Relaxed structures from a DFT study of these cases:
- MoO2Cl2 adsorbed on bare NiAl(110)
- the reaction MoO2Cl2 → MoO2Cl* + Cl* on bare NiAl(110)
- the reaction MoO2Cl2 → MoOCl2* + O* on bare NiAl(110)

They can include metastable forms and reference structures, such as a clean host or a free molecule. Learned potentials proposed many of the starting structures, and made any amorphous part.

A slab (Al32Cl2MoNi32O2), relaxed in r2SCAN+rVV10 with the first 32 atoms held:
69
Lattice="11.4299 0 0 -5.7149 8.0822 0 0 0 25" pbc="T T F"
Al 1.429 0 6
Al 4.286 0 6
Al 7.144 0 6
Al 10.001 0 6
Ni 0 2.021 6
Ni 2.858 2.021 6
Ni 5.715 2.021 6
Ni 8.572 2.021 6
Al -1.429 4.041 6
Al 1.429 4.041 6
Al 4.286 4.041 6
Al 7.144 4.041 6
Ni -2.858 6.062 6
Ni 0 6.062 6
Ni 2.858 6.062 6
Ni 5.715 6.062 6
Ni 0 0 8.021
Ni 2.858 0 8.021
Ni 5.715 0 8.021
Ni 8.572 0 8.021
Al -1.429 2.021 8.021
Al 1.429 2.021 8.021
Al 4.286 2.021 8.021
Al 7.144 2.021 8.021
Ni -2.858 4.041 8.021
Ni 0 4.041 8.021
Ni 2.858 4.041 8.021
Ni 5.715 4.041 8.021
Al -4.286 6.062 8.021
Al -1.429 6.062 8.021
Al 1.429 6.062 8.021
Al 4.286 6.062 8.021
Al 1.417 0 10.006
Al 4.242 0.001 9.968
Al 7.167 0 10.015
Al 10.019 0 10.01
Ni 0.008 2.025 9.99
Ni 2.873 2.031 10.046
Al -1.421 4.038 10.015
Al 1.427 4.044 10.018
Al 4.294 4.044 10.015
Al 7.142 4.039 10.018
Ni -2.842 6.052 10.046
Ni 5.722 6.058 9.99
Ni 5.714 2.008 10.085
Ni 8.549 2.022 10.065
Ni -0.002 6.075 10.084
Ni 2.834 6.061 10.065
Ni 5.637 0 11.815
Ni 0.02 0 11.925
Ni 2.804 0 11.873
Ni 8.665 0 11.879
Ni 0.004 4.043 11.901
Ni 2.874 4.028 11.905
Ni 5.719 4.04 11.901
Ni -2.839 4.055 11.905
Al -1.384 2.032 12.117
Al 1.41 2.031 12.122
Al 4.331 6.05 12.117
Al 7.125 6.051 12.122
Al 4.274 2.042 12.307
Al 7.19 2.094 12.329
Al -1.441 6.041 12.308
Al 1.475 5.99 12.33
Mo 6.15 0 13.979
O 7.223 1.458 14.066
O 1.506 6.623 14.068
Cl 4.296 1.648 14.619
Cl -1.419 6.436 14.619

A slab (Al32Cl2MoNi32O2), relaxed in r2SCAN+rVV10 with the first 32 atoms held:
69
Lattice="11.4299 0 0 -5.7149 8.0822 0 0 0 25" pbc="T T F"
Al 1.429 0 6
Al 4.286 0 6
Al 7.144 0 6
Al 10.001 0 6
Ni 0 2.021 6
Ni 2.858 2.021 6
Ni 5.715 2.021 6
Ni 8.572 2.021 6
Al -1.429 4.041 6
Al 1.429 4.041 6
Al 4.286 4.041 6
Al 7.144 4.041 6
Ni -2.858 6.062 6
Ni 0 6.062 6
Ni 2.858 6.062 6
Ni 5.715 6.062 6
Ni 0 0 8.021
Ni 2.858 0 8.021
Ni 5.715 0 8.021
Ni 8.572 0 8.021
Al -1.429 2.021 8.021
Al 1.429 2.021 8.021
Al 4.286 2.021 8.021
Al 7.144 2.021 8.021
Ni -2.858 4.041 8.021
Ni 0 4.041 8.021
Ni 2.858 4.041 8.021
Ni 5.715 4.041 8.021
Al -4.286 6.062 8.021
Al -1.429 6.062 8.021
Al 1.429 6.062 8.021
Al 4.286 6.062 8.021
Al 1.418 0.003 10.023
Al 4.292 0.005 10.011
Ni -0.024 2.016 9.986
Ni 5.717 2.035 10.049
Ni 8.583 2.002 10.004
Al -1.425 4.043 10.01
Al 1.397 4.038 10.005
Al 7.188 4.035 9.965
Ni -0.012 6.068 9.991
Al 1.425 8.075 10.011
Al 4.285 8.064 10.015
Ni 2.876 2.03 10.065
Al 4.285 4.041 10.083
Ni 5.732 6.038 10.119
Ni -2.871 6.069 10.052
Ni 2.875 6.051 10.07
Ni -2.82 4.027 11.892
Ni -0.048 4.028 11.931
Ni 2.688 4.028 11.89
Ni 5.896 3.997 11.907
Ni -2.844 8.079 11.888
Ni -0.002 8.078 11.904
Ni 2.842 8.076 11.908
Ni 5.68 8.078 11.897
Al 1.362 1.99 12.102
Al 7.176 1.97 12.141
Al 9.993 2.002 12.146
Al -1.411 6.064 12.125
Al 1.369 6.067 12.119
Al 4.268 1.961 12.276
Al -4.259 6.089 12.298
Al 4.236 6.1 12.289
O 4.031 2.654 13.967
Mo 5.211 4.028 14.043
O 4.15 5.489 14.035
Cl 7.048 6.073 14.535
Cl 6.646 2.996 15.511

A slab (Al32Cl2MoNi32O2), relaxed in r2SCAN+rVV10 with the first 32 atoms held:
69
Lattice="11.4299 0 0 -5.7149 8.0822 0 0 0 25" pbc="T T F"
Al 1.429 0 6
Al 4.286 0 6
Al 7.144 0 6
Al 10.001 0 6
Ni 0 2.021 6
Ni 2.858 2.021 6
Ni 5.715 2.021 6
Ni 8.572 2.021 6
Al -1.429 4.041 6
Al 1.429 4.041 6
Al 4.286 4.041 6
Al 7.144 4.041 6
Ni -2.858 6.062 6
Ni 0 6.062 6
Ni 2.858 6.062 6
Ni 5.715 6.062 6
Ni 0 0 8.021
Ni 2.858 0 8.021
Ni 5.715 0 8.021
Ni 8.572 0 8.021
Al -1.429 2.021 8.021
Al 1.429 2.021 8.021
Al 4.286 2.021 8.021
Al 7.144 2.021 8.021
Ni -2.858 4.041 8.021
Ni 0 4.041 8.021
Ni 2.858 4.041 8.021
Ni 5.715 4.041 8.021
Al -4.286 6.062 8.021
Al -1.429 6.062 8.021
Al 1.429 6.062 8.021
Al 4.286 6.062 8.021
Al 1.407 0.008 9.993
Ni -0.033 2.046 10.027
Ni 5.743 2.021 9.998
Ni 8.562 2.003 10.008
Al -1.456 4.044 9.997
Al 4.304 4.033 10.023
Al 7.151 4.04 9.996
Ni -2.853 6.053 10.046
Ni 5.723 6.066 9.99
Al -1.419 8.071 10.023
Al 1.439 8.058 10.014
Al 4.283 8.068 10.011
Ni 2.868 2.013 10.07
Al 1.438 4.029 10.067
Ni -0.001 6.034 10.122
Ni 2.838 6.027 10.101
Ni 0 0.011 11.914
Ni 2.792 0.016 11.862
Ni 5.756 0.004 11.891
Ni 8.593 -0.001 11.92
Ni 5.795 4.026 11.896
Ni 8.531 4.018 11.901
Ni 2.964 4.053 11.943
Ni -0.112 3.98 11.964
Al 1.394 2.014 12.129
Al 4.349 1.966 12.12
Al 9.974 1.98 12.146
Al 4.348 6.078 12.111
Al 7.108 6.071 12.122
Al 7.153 1.997 12.167
Al -1.529 6.159 12.238
Al 1.502 6.099 12.323
Cl 2.972 2.778 13.957
Mo -0.146 4.658 14.132
O 1.321 5.679 14.141
O -1.487 5.832 14.09
Cl -0.371 2.91 15.558

A slab (Al32Cl2MoNi32O2), relaxed in r2SCAN+rVV10 with the first 32 atoms held:
69
Lattice="11.4299 0 0 -5.7149 8.0822 0 0 0 25" pbc="T T F"
Al 1.429 0 6
Al 4.286 0 6
Al 7.144 0 6
Al 10.001 0 6
Ni 0 2.021 6
Ni 2.858 2.021 6
Ni 5.715 2.021 6
Ni 8.572 2.021 6
Al -1.429 4.041 6
Al 1.429 4.041 6
Al 4.286 4.041 6
Al 7.144 4.041 6
Ni -2.858 6.062 6
Ni 0 6.062 6
Ni 2.858 6.062 6
Ni 5.715 6.062 6
Ni 0 0 8.021
Ni 2.858 0 8.021
Ni 5.715 0 8.021
Ni 8.572 0 8.021
Al -1.429 2.021 8.021
Al 1.429 2.021 8.021
Al 4.286 2.021 8.021
Al 7.144 2.021 8.021
Ni -2.858 4.041 8.021
Ni 0 4.041 8.021
Ni 2.858 4.041 8.021
Ni 5.715 4.041 8.021
Al -4.286 6.062 8.021
Al -1.429 6.062 8.021
Al 1.429 6.062 8.021
Al 4.286 6.062 8.021
Al 1.446 0.003 10.017
Al 4.283 0.01 9.997
Ni -0.005 2.008 10.001
Ni 2.859 2.05 9.993
Ni 8.565 1.98 10.01
Al -1.41 4.032 9.98
Al 1.41 4.039 10.032
Ni 2.83 6.044 10
Ni -0.037 6.055 10.034
Al 1.408 8.062 10.029
Al 4.288 8.054 10
Ni 5.74 2.025 10.068
Al 4.313 4.046 10.077
Al 7.135 4.039 10.056
Ni -2.837 6.049 10.086
Ni 5.757 6.05 10.082
Ni 2.898 0.096 11.875
Ni 8.655 3.765 11.859
Ni -0.043 4.03 11.935
Ni 2.806 4.048 11.924
Ni -0.061 8.049 11.922
Ni 2.856 8.03 11.886
Ni 5.717 8.058 11.899
Al 10.05 1.906 12.135
Al 1.419 2.021 12.131
Al 4.271 2.051 12.117
Ni 5.764 4.073 12.08
Al 4.238 6.072 12.081
Al 1.384 6.05 12.151
Al -4.239 6.164 12.199
Al 7.141 1.899 12.303
Al -1.508 6.049 12.278
O -2.943 6.082 13.534
Mo 8.377 4.147 14.126
Cl 5.995 4.786 14.37
Cl 7.39 1.938 14.651
O -1.682 3.962 15.066

A slab (Al32Cl2MoNi32O2), relaxed in r2SCAN+rVV10 with the first 32 atoms held:
69
Lattice="11.4299 0 0 -5.7149 8.0822 0 0 0 25" pbc="T T F"
Al 1.429 0 6
Al 4.286 0 6
Al 7.144 0 6
Al 10.001 0 6
Ni 0 2.021 6
Ni 2.858 2.021 6
Ni 5.715 2.021 6
Ni 8.572 2.021 6
Al -1.429 4.041 6
Al 1.429 4.041 6
Al 4.286 4.041 6
Al 7.144 4.041 6
Ni -2.858 6.062 6
Ni 0 6.062 6
Ni 2.858 6.062 6
Ni 5.715 6.062 6
Ni 0 0 8.021
Ni 2.858 0 8.021
Ni 5.715 0 8.021
Ni 8.572 0 8.021
Al -1.429 2.021 8.021
Al 1.429 2.021 8.021
Al 4.286 2.021 8.021
Al 7.144 2.021 8.021
Ni -2.858 4.041 8.021
Ni 0 4.041 8.021
Ni 2.858 4.041 8.021
Ni 5.715 4.041 8.021
Al -4.286 6.062 8.021
Al -1.429 6.062 8.021
Al 1.429 6.062 8.021
Al 4.286 6.062 8.021
Al 1.426 0.008 10.011
Al 4.285 0.019 10.015
Ni -0.012 2.014 9.99
Al -1.425 4.039 10.01
Al 1.396 4.045 10.003
Al 7.188 4.047 9.966
Ni 5.718 6.048 10.048
Ni -2.846 6.081 10.004
Ni -0.025 6.066 9.986
Al 1.418 8.08 10.023
Al 4.292 8.078 10.01
Ni 2.875 2.033 10.071
Ni 5.732 2.045 10.119
Ni 8.56 2.013 10.051
Al 4.285 4.042 10.085
Ni 2.875 6.052 10.064
Ni -0.003 0.004 11.903
Ni 2.844 0.008 11.91
Ni 5.68 0.006 11.898
Ni 8.586 0.003 11.888
Ni -2.817 4.055 11.892
Ni -0.048 4.054 11.931
Ni 2.686 4.054 11.887
Ni 5.897 4.087 11.909
Al -1.411 2.018 12.125
Al 1.368 2.014 12.119
Al -4.252 6.113 12.139
Al -1.436 6.081 12.148
Al 1.361 6.092 12.102
Al 4.237 1.988 12.29
Al 7.171 1.995 12.295
Al 4.268 6.118 12.272
O 4.149 2.596 14.038
Mo 5.21 4.056 14.047
O 4.039 5.436 13.971
Cl 7.047 1.99 14.528
Cl 6.647 5.058 15.53

A slab (Al32Cl2MoNi32O2), relaxed in r2SCAN+rVV10 with the first 32 atoms held:
69
Lattice="11.4299 0 0 -5.7149 8.0822 0 0 0 25" pbc="T T F"
Al 1.429 0 6
Al 4.286 0 6
Al 7.144 0 6
Al 10.001 0 6
Ni 0 2.021 6
Ni 2.858 2.021 6
Ni 5.715 2.021 6
Ni 8.572 2.021 6
Al -1.429 4.041 6
Al 1.429 4.041 6
Al 4.286 4.041 6
Al 7.144 4.041 6
Ni -2.858 6.062 6
Ni 0 6.062 6
Ni 2.858 6.062 6
Ni 5.715 6.062 6
Ni 0 0 8.021
Ni 2.858 0 8.021
Ni 5.715 0 8.021
Ni 8.572 0 8.021
Al -1.429 2.021 8.021
Al 1.429 2.021 8.021
Al 4.286 2.021 8.021
Al 7.144 2.021 8.021
Ni -2.858 4.041 8.021
Ni 0 4.041 8.021
Ni 2.858 4.041 8.021
Ni 5.715 4.041 8.021
Al -4.286 6.062 8.021
Al -1.429 6.062 8.021
Al 1.429 6.062 8.021
Al 4.286 6.062 8.021
Ni 0.028 2.003 10
Ni 2.895 2.014 10.034
Al -1.431 4.013 10
Al 1.449 4.021 10.029
Al 7.126 4.044 10.017
Al 4.289 4.051 9.997
Ni -2.852 6.049 10.001
Ni 0.008 6.021 10.009
Ni 5.713 6.091 9.993
Al -4.267 8.08 10.032
Al -1.447 8.074 9.98
Al 9.974 0.005 10.077
Ni 5.695 2.008 10.085
Ni 8.531 2.009 10.083
Ni 2.833 6.066 10.068
Al 1.438 8.08 10.056
Ni 0.051 0.007 11.924
Ni 0.002 3.989 11.887
Ni 2.918 4.009 11.922
Ni 8.57 4.017 11.9
Ni 5.674 4.137 11.875
Ni -0.082 7.807 11.859
Ni -2.813 8.071 11.936
Ni 8.523 0.031 12.08
Al -1.381 2.031 12.081
Al -1.477 5.947 12.135
Al -4.277 6.063 12.131
Al 4.3 6.092 12.117
Al 1.473 2.009 12.152
Al 7.096 2.123 12.199
Al 4.365 2.008 12.276
Al 1.432 5.941 12.304
O 5.798 2.043 13.533
Mo 5.907 0.108 14.125
Cl 8.291 0.748 14.367
Cl 1.178 5.983 14.655
O -1.186 8.005 15.056

A slab (Al32Cl2MoNi32O2, net moment 1.4 μB), relaxed in r2SCAN+rVV10 with the first 32 atoms held:
69
Lattice="11.4299 0 0 -5.7149 8.0822 0 0 0 25" pbc="T T F"
Al 1.429 0 6
Al 4.286 0 6
Al 7.144 0 6
Al 10.001 0 6
Ni 0 2.021 6
Ni 2.858 2.021 6
Ni 5.715 2.021 6
Ni 8.572 2.021 6
Al -1.429 4.041 6
Al 1.429 4.041 6
Al 4.286 4.041 6
Al 7.144 4.041 6
Ni -2.858 6.062 6
Ni 0 6.062 6
Ni 2.858 6.062 6
Ni 5.715 6.062 6
Ni 0 0 8.021
Ni 2.858 0 8.021
Ni 5.715 0 8.021
Ni 8.572 0 8.021
Al -1.429 2.021 8.021
Al 1.429 2.021 8.021
Al 4.286 2.021 8.021
Al 7.144 2.021 8.021
Ni -2.858 4.041 8.021
Ni 0 4.041 8.021
Ni 2.858 4.041 8.021
Ni 5.715 4.041 8.021
Al -4.286 6.062 8.021
Al -1.429 6.062 8.021
Al 1.429 6.062 8.021
Al 4.286 6.062 8.021
Al 4.276 0.015 10.015
Al 7.133 0.007 10.02
Al 10.012 0.004 10.029
Ni 0.031 2.043 10.028
Ni 2.85 2.019 9.993
Ni 8.587 2.018 10.005
Al -1.434 4.041 10.014
Al 4.274 4.045 10.046
Al 7.167 4.037 9.983
Al 1.428 4.062 10.037
Ni -2.86 6.044 10.016
Ni -0.021 6.082 10
Al -4.275 8.081 10.025
Ni 5.667 2.047 10.07
Ni 2.883 6.052 10.105
Ni 5.715 6.051 10.056
Ni 0.018 0.024 11.917
Ni 5.665 0.05 11.925
Ni 8.565 0.037 11.916
Ni -2.854 4.044 11.926
Ni 5.802 4.012 11.909
Ni -0.062 4.068 11.903
Ni -2.815 8.034 11.905
Ni 2.837 4.175 11.958
Al 7.178 2.008 12.094
Al -4.263 6.096 12.136
Al 1.368 6.133 12.111
Al -1.422 2.03 12.154
Al 1.391 1.998 12.168
Al -1.422 6.072 12.153
Al 4.266 6.175 12.349
Al 4.379 2.027 12.598
O 2.764 2.616 13.109
Mo 5.669 4.545 14.168
O 4.419 5.799 14.202
Cl 5.184 2.333 14.919
Cl 7.559 4.849 15.429

A slab (Al32Cl2MoNi32O2), relaxed in r2SCAN+rVV10 with the first 32 atoms held:
69
Lattice="11.4299 0 0 -5.7149 8.0822 0 0 0 25" pbc="T T F"
Al 1.429 0 6
Al 4.286 0 6
Al 7.144 0 6
Al 10.001 0 6
Ni 0 2.021 6
Ni 2.857 2.021 6
Ni 5.715 2.021 6
Ni 8.572 2.021 6
Al -1.429 4.041 6
Al 1.429 4.041 6
Al 4.286 4.041 6
Al 7.144 4.041 6
Ni -2.857 6.062 6
Ni 0 6.062 6
Ni 2.857 6.062 6
Ni 5.715 6.062 6
Ni 0 0 8.021
Ni 2.857 0 8.021
Ni 5.715 0 8.021
Ni 8.572 0 8.021
Al -1.429 2.021 8.021
Al 1.429 2.021 8.021
Al 4.286 2.021 8.021
Al 7.144 2.021 8.021
Ni -2.857 4.041 8.021
Ni 0 4.041 8.021
Ni 2.858 4.041 8.021
Ni 5.715 4.041 8.021
Al -4.286 6.062 8.021
Al -1.429 6.062 8.021
Al 1.429 6.062 8.021
Al 4.286 6.062 8.021
Al 9.98 0.007 9.992
Ni 2.882 2.02 10.002
Ni 5.704 2.002 10.007
Ni 8.539 2.044 10.024
Al 1.445 4.033 10.025
Al 4.295 4.039 9.995
Al 7.118 4.043 10
Ni 2.866 6.065 9.991
Ni 5.719 6.053 10.048
Al -4.277 8.069 10.023
Al -1.418 8.057 10.014
Al 1.426 8.068 10.011
Ni 0.015 2.011 10.068
Al -1.419 4.029 10.063
Ni -2.858 6.033 10.125
Ni -0.02 6.026 10.102
Ni 2.896 0.003 11.891
Ni 8.574 0.009 11.913
Ni 11.362 0.017 11.864
Ni 2.94 4.027 11.893
Ni 5.676 4.017 11.901
Ni 0.096 4.05 11.946
Ni 0.022 8.081 11.92
Ni 8.469 3.974 11.965
Al 1.489 1.96 12.13
Al 7.116 1.979 12.144
Al 9.965 2.01 12.115
Al 1.489 6.078 12.109
Al 4.25 6.07 12.123
Al 4.296 1.996 12.164
Al 7.043 6.159 12.242
Al -1.356 6.101 12.322
Cl 0.194 2.806 13.963
Mo -2.995 4.652 14.132
O -1.531 5.677 14.14
O 7.091 5.824 14.092
Cl 8.253 2.893 15.549
